Relaxed structures: amorphous SiO2/HfO2 with an oxide layer of 75% Al and 25% Th

Each slab has the added oxide between SiO2 below and HfO2 above. Learned potentials melted, quenched and relaxed it. DFT then relaxed only its middle, for up to 12 steps.

A slab (Al6Hf24O109Si24Th2), relaxed in r2SCAN:
165
Lattice="10.5 0 0 0 10.5 0 0 0 29" pbc="T T F"
O 8.34 2.939 5.306
O 9.342 5.638 5.546
O 2.795 9.296 5.737
O 4.373 0.968 5.894
O 0.444 3.66 5.904
O 0.24 7.899 5.87
Si 9.357 4.074 5.992
O 2.63 5.498 6.011
O 7.881 7.636 6.267
O 5.598 9.187 6.317
O 5.832 3.13 6.435
Si 9.432 7.019 6.413
Si 4.148 9.952 6.442
O 2.979 3.093 6.511
Si 1.805 4.212 6.636
O 5.072 6.774 6.604
Si 1.552 8.604 6.609
Si 4.413 2.364 6.743
Si 7.42 2.819 6.715
Si 6.339 7.835 6.881
Si 3.541 6.37 7.059
O 8.438 3.956 7.391
O 2.469 7.542 7.474
O 0.802 9.751 7.473
O 7.462 1.465 7.648
O 9.897 6.681 7.954
O 3.784 10.035 8.034
O 1.189 4.68 8.093
O 4.423 2.023 8.331
O 3.766 5.393 8.334
O 6.7 7.83 8.458
Si 0.62 0.262 8.712
O 9.77 1.144 8.699
O 1.883 1.278 8.713
Si 3.447 0.871 8.896
Si 0.252 5.694 8.954
Si 8.202 1.289 9.102
O 7.57 10.423 9.618
O 9.742 4.745 9.796
O 7.987 2.622 9.925
Si 4.372 5.391 9.858
O 1.035 6.615 10.048
Si 6.325 7.577 9.997
O 0.424 9.942 10.104
O 5.757 4.598 10.217
O 4.812 6.961 10.17
O 3.863 0.383 10.377
O 7.383 6.555 10.641
Si 9.068 3.581 10.689
O 3.295 4.869 10.955
O 6.295 8.816 11.074
Si 7.244 10.164 11.168
O 10.125 2.623 11.345
Si 6.803 5.217 11.363
O 2.692 8.264 11.431
Si 1.343 7.376 11.461
O 6.194 0.823 11.626
Si 10.365 9.868 11.65
Si 4.548 1.014 11.684
O 3.923 2.492 11.688
O 8.037 4.277 11.747
O 8.704 10.085 11.86
O 0.105 8.29 11.984
Si 3.212 3.827 12.222
O 0.672 0.422 12.559
O 1.596 3.693 12.692
O 1.729 6.31 12.662
Al 0.32 2.125 12.829
O 6.039 5.519 12.76
Th 4.226 8.097 12.947
O 4.212 0.204 13.051
O 3.932 4.223 13.598
Si 1.097 5.135 13.603
O 10.03 5.315 13.753
O 6.146 2.192 13.865
O 6.149 9.341 13.933
Al 5.625 0.563 14.204
O 9.948 2.35 14.245
Hf 6.022 4.043 14.259
O 3.235 8.637 14.602
O 7.86 7.389 14.681
O 2.64 2.1 15.023
O 1.859 4.998 14.987
O 7.793 4.187 15.194
Si 7.096 8.721 15.158
Al 3.038 3.756 15.365
Hf 9.108 6.017 15.416
O 7.95 10.04 15.521
Al 9.165 3.017 15.575
Th 2.51 0.065 15.714
O 0.468 10.086 15.844
O 5.089 0.692 15.853
O 4.796 4.181 15.891
O 0.061 7.21 15.979
O 6.08 8.215 16.335
Al 9.4 0.027 16.37
O 9.968 4.293 16.488
O 9.241 1.739 16.85
O 2.49 3.866 17.219
Al 0.823 4.337 17.542
O 8.632 6.446 17.516
Hf 5.637 1.187 17.674
O 3.766 9.573 17.659
O 3.85 6.474 17.82
Hf 10.274 7.657 17.831
O 9.196 9.434 17.79
Hf 4.579 4.541 17.877
O 7.093 2.383 18.055
Hf 5.151 8.132 18.053
O 1.822 0.79 18.22
O 4.317 2.535 18.189
O 0.855 5.861 18.415
O 6.23 5.165 18.598
O 6.224 10.063 18.599
Hf 8.957 2.527 18.82
O 0.541 3.077 18.791
O 1.38 8.234 18.985
Hf 2.496 2.483 19.167
Hf 7.811 6.049 19.305
O 6.657 7.784 19.325
Hf 2.618 9.807 19.295
Hf 2.507 6.457 19.367
Hf 7.961 9.469 19.389
O 3.385 4.517 19.679
O 8.961 0.813 19.798
O 8.855 4.357 19.756
O 9.14 7.786 19.808
O 3.818 8.031 19.846
O 3.686 0.915 19.937
O 2.525 2.654 21.474
O 7.777 2.654 21.464
O 2.527 6.153 21.476
O 7.778 6.154 21.464
O 2.525 9.656 21.475
O 7.776 9.655 21.465
O 5.051 2.65 21.67
O 10.304 2.651 21.665
O 5.052 6.149 21.668
O 10.305 6.151 21.663
O 5.051 9.65 21.67
O 10.303 9.649 21.666
Hf 9.19 0.9 21.95
Hf 9.19 4.4 21.949
Hf 9.191 7.899 21.949
Hf 3.938 0.9 21.962
Hf 3.938 4.399 21.961
Hf 3.939 7.899 21.96
Hf 1.273 2.649 23.057
Hf 6.527 2.649 23.051
Hf 1.273 6.149 23.057
Hf 6.527 6.148 23.051
Hf 1.273 9.649 23.058
Hf 6.527 9.648 23.052
O 2.568 0.903 23.434
O 7.82 0.902 23.422
O 2.567 4.4 23.433
O 7.82 4.402 23.42
O 2.568 7.902 23.431
O 7.819 7.901 23.419
O 0.127 0.9 23.477
O 5.381 0.899 23.483
O 0.126 4.401 23.479
O 5.38 4.399 23.482
O 0.126 7.898 23.479
O 5.38 7.899 23.482

A slab (Al6Hf24O109Si24Th2), relaxed in r2SCAN:
165
Lattice="10.5 0 0 0 10.5 0 0 0 29" pbc="T T F"
O 6.88 1.986 5.385
O 9.453 3.037 5.374
O 0.9 5.006 5.478
O 8.8 5.603 5.599
O 7.811 8.13 5.62
O 8.746 0.333 5.758
O 3.539 5.602 5.776
O 6.226 5.941 5.878
O 4.389 0.881 6.037
Si 8.409 1.913 5.96
Si 9.922 4.499 5.994
O 1.839 7.519 5.988
O 4.967 3.49 6.083
Si 2.026 5.938 6.242
Si 7.684 6.596 6.221
Si 5.539 1.998 6.307
O 10.185 8.838 6.307
O 2.057 10.131 6.289
Si 4.941 5.082 6.394
Si 8.664 9.329 6.368
Si 1.22 8.806 6.731
Si 3.386 0.126 7.078
O 8.416 2.32 7.531
O 10.035 4.465 7.623
O 1.813 5.718 7.842
O 7.998 6.759 7.835
O 3.985 9.291 7.764
O 5.978 1.661 7.853
O 8.048 9.364 7.888
O 4.933 5.23 7.998
O 3.024 1.074 8.322
O 1.68 3.224 8.42
O 1.264 8.725 8.353
Si 0.859 4.606 8.537
O 5.887 7.891 8.547
Si 7.259 2.281 8.647
Si 7.469 8.053 8.687
Si 4.512 8.521 9.065
Si 2.776 2.359 9.223
O 6.697 3.715 9.228
Si 5.214 4.392 9.337
O 4.103 3.224 9.526
O 3.231 7.548 9.461
Si 1.762 8.284 9.823
O 7.776 1.449 9.936
O 0.442 4.902 10.071
O 8.132 7.967 10.148
O 4.821 9.422 10.37
O 9.632 10.092 10.44
O 5.046 5.455 10.549
O 0.344 7.735 10.455
O 2.192 1.859 10.636
Si 9.469 8.533 10.907
Si 8.9 0.941 10.995
O 10.073 2.074 11.088
O 2.316 9.217 11.063
O 2.465 5.799 11.414
Si 1.017 5.13 11.557
Si 3.851 9.056 11.64
Si 1.051 2.111 11.734
Si 4.052 5.956 11.735
O 4.238 7.524 12.096
O 1.299 3.671 12.291
O 8.319 0.648 12.478
O 10.489 5.924 12.536
O 9.171 8.489 12.483
O 4.17 10.018 12.85
O 1.3 1.175 13.001
O 4.39 5.001 12.992
Al 8.578 9.759 13.495
Si 10.498 6.097 14.149
O 6.868 9.352 14.166
Al 5.577 5.049 14.263
Al 5.094 10.163 14.25
O 6.159 6.652 14.448
Al 0.446 1.09 14.515
O 10.189 2.668 14.506
O 6.893 3.854 14.625
O 1.433 5.546 14.639
Th 2.31 3.588 14.785
O 9.889 10.163 14.762
O 4.872 1.214 14.92
O 9.304 5.234 14.898
O 10.099 7.481 14.923
Si 6.306 8.072 15.118
O 4.448 4.205 15.403
O 4.872 8.832 15.472
O 1.741 1.583 15.649
Hf 8.814 3.349 15.709
Hf 5.732 2.683 15.775
O 1.92 8.867 15.808
Al 0.204 8.951 15.89
O 7.389 7.91 16.323
O 7.533 1.826 16.373
Hf 8.989 6.482 16.581
O 2.098 3.803 17.107
Hf 3.3 8.722 17.132
O 8.161 4.687 17.197
O 10.101 2.874 17.263
O 10.03 8.178 17.321
O 0.089 5.687 17.547
O 0.259 0.236 17.569
O 2.983 0.153 17.654
Hf 1.615 1.754 17.731
O 5.574 2.871 17.748
O 5.066 7.434 17.744
O 5.582 10.236 18.001
Al 1.82 5.298 18.096
O 2.309 7.051 18.078
Hf 6.941 1.22 18.268
Hf 6.889 8.351 18.365
O 8.085 9.983 18.564
O 8.414 6.959 18.76
Th 9.406 3.874 19.066
Hf 10.412 7.247 19.123
O 3.188 2.069 19.227
O 3.257 5.038 19.159
Hf 9.865 0.205 19.302
Hf 4.139 0.223 19.394
O 8.441 1.88 19.376
Hf 4.603 3.584 19.407
O 3.418 8.851 19.368
Hf 4.184 6.907 19.453
O 0.547 1.867 19.676
O 0.666 5.375 19.809
O 5.73 1.696 19.901
O 5.679 5.313 19.867
O 0.41 8.992 19.871
O 5.907 8.511 19.991
O 4.597 0.075 21.51
O 9.846 0.072 21.506
O 4.595 3.572 21.51
O 9.845 3.568 21.502
O 4.595 7.073 21.509
O 9.843 7.071 21.502
O 1.876 0.071 21.701
O 7.126 0.077 21.704
O 1.875 3.574 21.697
O 7.124 3.575 21.704
O 1.875 7.072 21.702
O 7.125 7.076 21.709
Hf 0.761 1.822 21.983
Hf 6.01 1.825 21.993
Hf 0.762 5.321 21.984
Hf 6.013 5.325 21.994
Hf 0.763 8.822 21.986
Hf 6.013 8.826 21.992
Hf 3.348 0.072 23.093
Hf 8.6 0.074 23.093
Hf 3.346 3.572 23.093
Hf 8.6 3.572 23.091
Hf 3.349 7.071 23.094
Hf 8.602 7.073 23.094
O 2.203 1.825 23.509
O 4.646 1.822 23.47
O 7.455 1.826 23.518
O 9.898 1.823 23.462
O 2.204 5.322 23.515
O 4.647 5.324 23.468
O 7.457 5.323 23.52
O 9.898 5.32 23.459
O 2.204 8.823 23.515
O 4.646 8.822 23.465
O 7.456 8.829 23.519
O 9.899 8.818 23.462

A slab (Al6Hf24O109Si24Th2), relaxed in r2SCAN:
165
Lattice="10.5 0 0 0 10.5 0 0 0 29" pbc="T T F"
O 8.882 0.385 5.04
O 0.942 1.291 5.134
O 3.593 0.827 5.268
O 0.524 9.231 5.263
O 6.196 0.616 5.353
O 0.556 6.672 5.495
Si 10.387 0.167 5.62
O 7.774 2.646 5.833
O 2.601 3.229 5.776
Si 7.65 1.052 5.886
Si 2.325 1.642 5.877
O 9.667 4.363 5.992
O 2.803 8.039 5.999
Si 1.197 8.036 6.116
O 5.389 7.23 6.183
Si 4.857 0.524 6.251
O 7.023 5.058 6.256
Si 8.195 3.984 6.612
O 4.294 5.002 6.587
Si 0.125 5.529 6.561
Si 5.708 5.776 6.844
Si 4.173 8.086 6.86
Si 2.924 4.26 6.991
O 4.696 9.592 6.952
O 10.269 0.291 7.231
O 1.544 5.079 7.221
O 7.701 0.554 7.438
O 2.305 1.253 7.48
O 4.858 1.587 7.509
O 9.619 6.216 7.655
O 0.794 8.129 7.713
O 8.791 8.791 8.135
Si 8.999 10.402 8.141
O 8.339 3.732 8.209
Si 3.509 1.893 8.386
O 3.242 3.494 8.396
O 5.988 5.991 8.432
O 3.883 7.493 8.354
Si 9.894 7.629 8.391
Si 5.046 6.938 9.347
O 9.281 0.425 9.621
Si 8.662 3.794 9.777
O 3.531 1.392 9.942
O 10.251 3.832 10.02
O 9.893 7.297 9.973
O 5.881 8.18 10.015
O 8.083 5.253 10.313
O 4.37 5.995 10.413
O 7.98 2.489 10.545
Si 8.457 0.948 10.914
Si 8.905 6.487 10.982
O 7.252 10.289 11.084
O 2.311 4.557 11.301
Si 6.747 8.76 11.251
Al 0.614 4.451 11.375
Si 3.143 1.163 11.513
O 7.879 7.62 11.613
Si 3.576 5.441 11.689
O 1.605 1.326 11.857
O 3.65 10.132 11.916
O 9.938 5.773 12.045
O 9.354 0.939 12.225
O 2.997 6.807 12.397
O 3.99 2.119 12.568
O 5.776 8.7 12.615
O 4.7 4.888 12.697
Al 0.25 1.759 12.845
O 0.07 3.52 12.77
O 7.555 5.13 13.122
Si 4.462 9.551 13.175
Al 9.173 4.562 13.329
Th 6.016 6.22 13.893
Si 4.629 1.893 14.032
Si 2.807 7.124 13.957
O 4.846 0.27 14.179
O 6.057 2.644 14.213
O 3.718 8.486 14.153
O 8.718 2.981 14.288
O 1.273 7.288 14.319
O 0.536 1.54 14.627
O 7.659 0.62 14.71
Si 7.449 2.186 14.925
O 9.607 5.231 14.925
O 3.572 5.98 14.861
O 7.415 7.855 14.96
Al 7.937 9.538 15.262
O 3.755 2.378 15.356
O 9.661 9.247 15.488
O 1.379 4.296 15.65
Hf 10.105 3.396 15.823
Hf 0.469 0.175 16.021
Th 10.487 6.966 16.014
Hf 3.232 4.391 16.147
O 6.063 6.087 16.358
O 7.56 2.741 16.452
O 1.463 8.776 16.579
Al 7.03 7.573 16.749
O 7.032 9.453 16.793
O 9.809 1.393 17.098
O 1.995 0.635 17.279
O 4.993 3.669 17.367
O 9.84 4.531 17.436
Hf 3.857 1.557 17.485
O 8.698 7.473 17.479
O 3.262 5.921 17.579
O 2.492 3.127 17.704
O 4.103 9.936 17.739
Al 6.639 2.949 17.941
O 5.857 1.31 18.132
Hf 5.374 5.664 18.251
O 6.03 7.655 18.329
Hf 2.149 9.331 18.292
Hf 5.975 9.748 18.418
O 7.037 4.611 18.652
O 0.75 7.371 18.694
O 0.174 9.86 19.026
Hf 9.406 0.985 19.109
Hf 9.178 4.388 19.248
Hf 9.4 8.1 19.242
O 7.991 2.549 19.376
Hf 2.322 6.214 19.376
O 3.387 1.387 19.508
O 0.149 2.421 19.53
O 3.298 8.039 19.526
O 7.969 9.795 19.473
Hf 2.031 3.06 19.603
O 3.721 4.624 19.628
O 0.928 4.82 19.765
O 8.6 6.292 19.905
O 5.559 6.283 20.639
O 5.541 9.813 20.559
O 5.528 2.804 20.84
O 8.965 0.986 21.262
Hf 4.448 1.069 21.323
O 8.914 4.314 21.323
Hf 4.409 8.094 21.328
O 8.982 8.241 21.291
O 3.058 2.864 21.44
O 3.071 6.344 21.405
Hf 4.606 4.532 21.451
O 3.187 9.817 21.468
Hf 7.452 2.801 21.661
Hf 7.451 6.305 21.661
Hf 7.452 9.802 21.664
O 6.561 1.052 22.286
O 0.537 2.792 22.317
O 6.563 4.553 22.279
O 0.536 6.298 22.32
O 6.561 8.052 22.288
O 0.535 9.796 22.329
Hf 9.973 1.05 23.034
Hf 9.975 4.551 23.021
Hf 9.973 8.051 23.029
O 3.614 1.048 23.207
O 3.616 4.552 23.206
O 3.618 8.051 23.217
Hf 2.287 2.797 23.254
Hf 2.288 6.299 23.256
Hf 2.288 9.796 23.259
O 8.759 2.8 23.38
O 8.757 6.295 23.376
O 8.757 9.796 23.387
O 1.248 1.051 24.103
O 1.248 4.546 24.093
O 1.247 8.045 24.101

A slab (Al6Hf24O109Si24Th2), relaxed in r2SCAN:
165
Lattice="10.5 0 0 0 10.5 0 0 0 29" pbc="T T F"
O 8.595 2.858 5.287
O 0.786 3.398 5.463
O 10.207 0.818 5.551
O 5.875 2.416 5.609
O 2.65 5.409 5.626
O 3.262 2.797 5.762
O 3.583 8.041 5.835
O 1.741 9.798 5.827
Si 10.053 2.413 5.889
O 4.184 0.282 6.048
Si 7.246 3.088 6.188
Si 2.167 3.931 6.167
O 9.866 8.601 6.246
Si 4.482 1.883 6.293
O 5.073 6.066 6.399
Si 3.532 6.531 6.439
O 7.477 7.368 6.437
Si 3.209 9.513 6.423
Si 0.245 10.005 6.362
O 7.181 4.684 6.471
Si 6.567 6.095 6.974
Si 8.673 8.107 7.27
O 10.048 2.59 7.5
O 7.49 2.323 7.598
O 2.063 4.099 7.801
O 4.572 2.184 7.882
O 2.935 6.519 7.96
O 3.147 9.309 8.025
O 0.291 10.341 7.952
O 8.343 9.506 8.064
Si 8.811 2.454 8.52
O 8.938 7.068 8.539
O 6.499 6.269 8.595
Si 2.335 5.307 8.872
Si 9.527 10.202 8.961
O 8.992 1.158 9.43
O 8.934 3.797 9.427
Si 4.587 1.723 9.45
Si 7.646 6.927 9.561
Si 3.24 9.689 9.577
O 4.585 0.113 9.659
O 3.58 4.909 9.829
O 1.1 5.599 9.844
O 1.966 0.099 9.95
O 5.936 2.295 10.171
O 3.295 2.275 10.303
O 9.677 9.335 10.338
O 7.29 8.283 10.36
O 3.228 8.45 10.608
O 7.971 5.869 10.727
Si 8.758 4.503 10.855
Si 2.068 1.367 10.955
O 0.653 2.063 11.126
Si 8.329 9.139 11.342
Si 3.856 4.966 11.399
Si 1.043 5.526 11.467
Si 6.215 2.98 11.596
O 7.96 0.139 11.742
O 7.8 3.44 11.663
O 10.111 4.816 11.742
O 5.213 4.229 11.753
O 4.059 6.445 11.947
O 1.472 6.981 12.026
Si 2.991 7.679 12.017
O 2.314 4.543 12.107
O 2.598 0.748 12.38
Th 9.446 1.628 12.648
O 8.564 8.234 12.684
O 6.004 2.141 12.952
O 3.352 8.409 13.376
Si 1.83 0.9 13.811
O 1.25 2.424 13.826
O 6.121 9.346 13.793
O 0.377 0.134 13.902
Al 2.224 3.832 13.942
O 9.118 3.242 14.123
O 3.853 3.312 14.105
O 8.316 0.607 14.377
Si 5.328 2.776 14.355
Al 4.77 8.366 14.39
Hf 7.798 8.029 14.496
Al 6.637 0.272 14.665
O 5.936 7.022 14.746
O 6.199 4.112 14.795
O 2.746 0.533 15.039
O 1.554 4.91 15.069
O 8.473 6.214 15.209
O 5.559 1.487 15.293
Hf 8.333 4.144 15.606
Al 5.538 5.566 15.701
O 9.449 8.388 15.734
O 4.276 8.966 15.98
Th 9.736 0.095 16.074
O 3.915 5.821 16.146
O 7.157 9.636 16.074
Al 2.916 10.084 16.452
Al 9.627 6.723 16.576
O 7.803 2.567 16.664
Hf 2.155 5.42 16.853
O 9.722 4.835 17.023
O 6.686 5.162 17.022
O 0.852 6.973 17.174
O 1.32 10.156 17.238
Hf 5.722 9.508 17.447
O 3.95 0.025 17.77
O 4.664 3.421 17.783
O 9.932 1.299 17.864
O 5.835 7.598 18.041
Hf 6.558 2.858 18.149
O 1.627 3.92 18.163
O 8.911 7.168 18.216
O 6.294 0.815 18.334
Hf 7.233 6.108 18.654
O 3.285 5.679 18.877
Hf 10.125 4.097 19.009
Hf 0.88 0.753 19.058
O 7.975 4.183 19.057
Hf 0.605 7.649 19.115
O 2.498 8.151 19.074
Hf 3.493 3.738 19.331
O 2.732 1.732 19.394
Hf 4.516 0.741 19.537
Hf 4.262 7.378 19.48
O 5.174 9.321 19.833
O 0.257 9.491 19.849
O 0.289 5.796 19.873
O 0.217 2.463 19.967
O 5.331 2.54 19.985
O 5.708 5.912 19.971
O 4.145 0.615 21.587
O 9.396 0.621 21.581
O 4.141 4.118 21.585
O 9.39 4.12 21.582
O 4.144 7.618 21.588
O 9.393 7.612 21.584
O 1.421 0.613 21.783
O 6.673 0.615 21.774
O 1.419 4.115 21.787
O 6.669 4.115 21.775
O 1.421 7.609 21.786
O 6.67 7.615 21.776
Hf 0.306 2.364 22.069
Hf 5.555 2.364 22.066
Hf 0.305 5.862 22.075
Hf 5.554 5.865 22.064
Hf 0.308 9.362 22.068
Hf 5.554 9.365 22.069
Hf 2.892 0.612 23.172
Hf 8.142 0.615 23.164
Hf 2.893 4.112 23.173
Hf 8.139 4.114 23.166
Hf 2.892 7.611 23.175
Hf 8.14 7.613 23.167
O 4.185 2.364 23.538
O 9.433 2.367 23.537
O 4.188 5.865 23.541
O 9.434 5.863 23.546
O 4.186 9.367 23.544
O 9.434 9.367 23.535
O 1.744 2.363 23.599
O 6.992 2.364 23.592
O 1.746 5.862 23.605
O 6.993 5.865 23.59
O 1.744 9.361 23.598
O 6.993 9.365 23.593

A slab (Al6Hf24O109Si24Th2), relaxed in r2SCAN:
165
Lattice="10.5 0 0 0 10.5 0 0 0 29" pbc="T T F"
O 2.804 2.815 5.433
O 8.186 3.61 5.415
O 4.209 0.537 5.644
O 5.684 2.677 5.581
O 9.304 6.249 5.671
O 7.726 0.898 5.798
O 0.268 4.088 5.754
O 0.856 7.983 5.856
Si 4.201 2.12 6.006
Si 7.235 2.443 6.089
Si 9.264 4.665 6.088
O 8.827 8.846 6.097
O 6.186 9.282 6.077
O 3.549 8.567 6.164
Si 1.425 3.113 6.325
Si 9.853 7.605 6.407
Si 4.667 9.713 6.465
Si 7.643 9.903 6.49
O 0.707 1.694 6.719
Si 2.077 8.446 6.839
O 1.689 9.894 7.444
O 4.124 2.274 7.612
O 8.797 4.752 7.642
O 7.365 2.613 7.711
O 1.978 3.761 7.71
Si 0.971 0.713 8.002
O 10.065 7.369 8.034
O 2.145 7.383 8.072
O 4.688 10.034 8.053
O 7.71 10.076 8.101
Si 2.926 2.761 8.579
Si 7.881 3.848 8.629
O 10.11 0.345 8.764
O 1.993 1.491 9.009
Si 0.854 7.152 9.037
O 6.481 4.496 9.229
Si 8.715 10.356 9.29
O 4.338 6.172 9.536
O 3.809 3.609 9.688
O 0.664 5.694 9.728
Si 4.654 9.951 9.659
O 8.845 3.283 9.87
Si 4.995 4.725 9.945
O 3.586 8.786 9.961
O 7.805 0.837 10.25
O 0.803 8.26 10.223
O 6.039 9.375 10.238
O 8.628 9.122 10.387
O 4.375 0.796 10.525
Si 3.907 7.347 10.595
Si 7.315 9.929 10.986
Al 0.139 5.279 11.32
Si 9.299 3.124 11.426
O 2.616 6.975 11.498
O 5.293 4.858 11.55
O 5.15 7.467 11.615
O 0.398 3.506 11.717
Si 1.205 7.794 11.743
O 8.861 4.697 11.926
Si 4.106 1.068 12.133
O 2.668 1.783 12.259
O 0.218 6.642 12.327
O 8.925 1.887 12.373
Si 5.459 6.177 12.514
O 7.262 10.162 12.558
O 1.215 9.026 12.75
O 5.268 2.067 12.762
O 7.064 6.397 12.907
O 4.199 10.215 13.009
Si 8.283 0.698 13.338
Si 7.958 5.096 13.265
O 7.069 3.796 13.435
Hf 1.687 2.704 13.687
O 4.54 6.178 13.783
Si 6.205 2.559 13.986
O 9.325 10.208 13.987
Al 0.311 9.343 14.178
O 7.291 1.408 14.391
O 2.647 4.189 14.538
O 8.807 5.497 14.548
O 0.404 1.894 14.892
O 3.131 1.688 14.969
Th 3.856 10.01 15.178
O 5.467 2.987 15.341
O 10.226 8.105 15.338
O 1.529 9.935 15.293
Th 7.942 7.678 15.409
Al 4.6 6.557 15.47
Al 3.767 3.274 15.63
O 6.412 5.949 15.639
O 0.36 4.602 15.789
O 2.801 7.12 15.809
O 5.348 8.223 15.866
Al 9.215 4.813 16.177
O 4.194 5.011 16.435
Hf 2.034 5.293 16.416
Hf 0.831 1.509 16.809
O 7.955 3.732 16.83
Hf 1.131 8.54 16.868
O 2.46 3.122 16.954
O 8.697 6.309 17.118
O 7.789 9.152 17.075
O 5.227 0.108 17.226
Hf 6.216 4.749 17.243
O 2.916 9.489 17.209
O 0.84 6.603 17.471
O 10.457 10.168 17.512
O 10.164 2.754 17.633
Hf 5.828 8.677 17.938
O 5.006 3.124 18.048
O 6.149 6.652 18.124
Al 5.635 1.45 18.254
O 7.335 1.372 18.59
O 2.003 1.293 18.654
Hf 8.598 2.963 18.849
Hf 3.105 2.948 18.886
O 2.423 4.914 18.889
Hf 8.776 9.974 18.876
O 7.315 4.656 19.098
Hf 8.077 6.625 19.082
O 1.72 8.376 19.142
Hf 2.938 9.971 19.127
Hf 1.183 6.413 19.381
O 7.226 8.594 19.382
O 9.673 8.153 19.49
O 4.496 8.71 19.465
O 4.397 1.257 19.556
O 9.583 1.256 19.634
O 9.926 5.202 19.555
O 3.159 3.112 21.179
O 8.41 3.12 21.182
O 3.165 6.618 21.178
O 8.413 6.617 21.184
O 3.163 10.123 21.182
O 8.414 10.117 21.183
O 0.438 3.118 21.378
O 5.688 3.115 21.376
O 0.441 6.616 21.372
O 5.691 6.618 21.38
O 0.44 10.117 21.38
O 5.692 10.118 21.373
Hf 4.574 1.366 21.666
Hf 9.826 1.367 21.666
Hf 4.577 4.866 21.662
Hf 9.824 4.867 21.667
Hf 4.578 8.368 21.664
Hf 9.826 8.366 21.667
Hf 1.911 3.115 22.766
Hf 7.159 3.116 22.766
Hf 1.912 6.615 22.761
Hf 7.163 6.616 22.769
Hf 1.912 10.117 22.768
Hf 7.161 10.117 22.766
O 3.205 1.368 23.142
O 8.453 1.369 23.137
O 3.206 4.866 23.132
O 8.456 4.868 23.142
O 3.206 8.368 23.134
O 8.456 8.366 23.14
O 0.763 1.367 23.194
O 6.012 1.366 23.192
O 0.765 4.869 23.192
O 6.014 4.866 23.191
O 0.765 8.364 23.192
O 6.015 8.37 23.194

A slab (Al6Hf24O109Si24Th2), relaxed in r2SCAN:
165
Lattice="10.5 0 0 0 10.5 0 0 0 29" pbc="T T F"
O 7.322 1.73 5.388
O 6.641 9.567 5.468
O 9.236 10.458 5.497
O 0.609 8.67 5.613
O 7.77 4.581 5.706
O 7.495 7.1 5.654
Si 7.697 0.242 5.941
O 1.306 0.767 5.857
O 10.034 6.24 5.92
O 2.22 6.694 6.114
O 4.83 7.526 6.056
Si 6.352 8.117 6.2
Si 0.179 10.134 6.152
O 3.028 2.708 6.327
Si 7.357 3.101 6.295
Si 8.454 5.959 6.296
O 4.219 4.967 6.416
Si 0.727 7.261 6.414
Si 3.73 6.478 6.68
O 5.844 3.1 6.912
Si 1.938 1.7 7.029
Si 4.263 3.494 7.083
O 8.655 2.882 7.223
O 7.672 0.173 7.575
O 0.671 2.4 7.83
O 6.643 8.289 7.783
O 0.143 10.117 7.782
O 8.443 6.073 7.929
O 0.541 7.594 8.014
O 2.887 0.908 8.115
O 3.634 6.554 8.278
Si 9.725 2.888 8.411
Si 7.491 9.409 8.584
O 3.903 3.24 8.675
Si 0.024 8.908 8.862
O 10.012 4.357 9.045
O 8.91 8.803 9.076
Si 3.636 1.726 9.279
Si 9.075 5.641 9.358
O 9.325 1.927 9.642
O 5.036 1.126 9.748
Si 4.021 6.801 9.843
O 6.734 9.766 9.97
O 10.058 6.632 10.198
O 5.618 6.912 10.197
O 7.796 5.421 10.34
O 0.695 9.26 10.254
O 2.513 1.556 10.429
O 3.284 8.134 10.485
O 3.51 5.517 10.696
Si 6.085 0.497 10.816
O 7.266 1.549 11.132
Si 8.853 1.739 11.186
Si 6.63 6.121 11.21
O 9.621 0.382 11.736
O 4.056 3.106 11.728
Si 10.482 9.572 11.692
Si 2.631 2.312 11.83
Si 10.409 6.796 11.777
Si 4.168 4.701 11.93
Si 2.529 8.267 11.921
O 1.457 3.345 11.97
O 5.765 4.971 11.963
O 1.511 7.024 12.026
O 5.394 0.165 12.23
O 9.211 2.903 12.195
O 9.753 8.238 12.231
O 7.242 7.031 12.432
O 1.471 9.584 12.465
O 9.977 5.521 12.592
Al 0.016 3.867 12.707
O 2.942 1.243 13.019
O 3.518 8.532 13.137
O 3.463 5.083 13.334
Al 4.71 1.105 13.534
Al 2.263 10.253 13.999
Si 7.176 6.861 14.058
O 5.583 2.406 14.23
O 0.592 3.944 14.399
O 5.66 6.351 14.417
O 8.075 5.686 14.689
O 3.99 0.068 14.852
Hf 2.308 4.966 14.917
O 7.211 8.252 14.937
O 1.185 0.79 15.014
O 9.001 0.025 15.074
Th 4.611 8.282 15.142
Th 5.758 4.142 15.407
O 2.185 9.001 15.441
O 0.667 6.204 15.55
Al 10.054 1.272 15.627
O 9.125 2.802 15.591
Hf 9.613 4.75 15.583
O 3.439 3.665 15.81
O 3.271 6.555 15.82
Al 1.137 7.789 16.234
Hf 8.196 9.412 16.394
Hf 2.634 0.535 16.607
O 10.089 8.485 16.747
O 7.342 4.082 16.984
O 6.79 0.039 17.237
O 1.707 2.151 17.191
O 5.05 7.871 17.32
O 9.737 1.24 17.433
O 4.307 1.409 17.428
O 9.874 4.345 17.492
Al 8.744 2.805 17.63
O 4.852 4.754 17.617
Hf 3.473 6.569 17.929
O 1.691 7.572 17.931
Hf 3.333 3.197 18.03
O 2.225 4.967 18.005
O 1.919 10.263 18.201
O 8.144 8.436 18.349
Hf 5.855 0.996 18.758
O 7.357 2.457 18.781
Hf 10.222 8.163 18.789
Hf 6.382 4.354 18.941
Hf 0.696 1.183 18.983
Hf 0.594 4.484 19.112
O 7.121 6.124 19.117
Hf 6.273 7.922 19.054
O 9.904 2.847 19.473
O 1.991 2.862 19.492
O 4.845 2.873 19.454
O 10.15 6.282 19.504
O 5.203 9.757 19.475
O 4.556 6.581 19.55
O 10.097 9.968 19.556
O 5.995 1.086 21.147
O 5.993 4.589 21.147
O 5.994 8.085 21.145
O 0.746 1.086 21.157
O 0.745 4.584 21.154
O 0.747 8.089 21.152
O 3.467 1.089 21.339
O 8.72 1.087 21.347
O 3.464 4.587 21.338
O 8.719 4.588 21.346
O 3.468 8.087 21.346
O 8.717 8.09 21.341
Hf 4.584 2.839 21.626
Hf 9.835 2.838 21.638
Hf 4.581 6.336 21.628
Hf 9.831 6.34 21.632
Hf 4.584 9.839 21.626
Hf 9.836 9.837 21.637
Hf 2.002 1.086 22.738
Hf 7.248 1.085 22.733
Hf 1.998 4.585 22.736
Hf 7.245 4.587 22.733
Hf 1.998 8.087 22.737
Hf 7.245 8.086 22.732
O 0.703 2.838 23.114
O 5.951 2.839 23.1
O 0.7 6.341 23.105
O 5.947 6.337 23.104
O 0.706 9.836 23.112
O 5.952 9.838 23.101
O 3.147 2.837 23.155
O 8.392 2.837 23.159
O 3.142 6.333 23.157
O 8.39 6.339 23.156
O 3.148 9.84 23.156
O 8.394 9.835 23.16
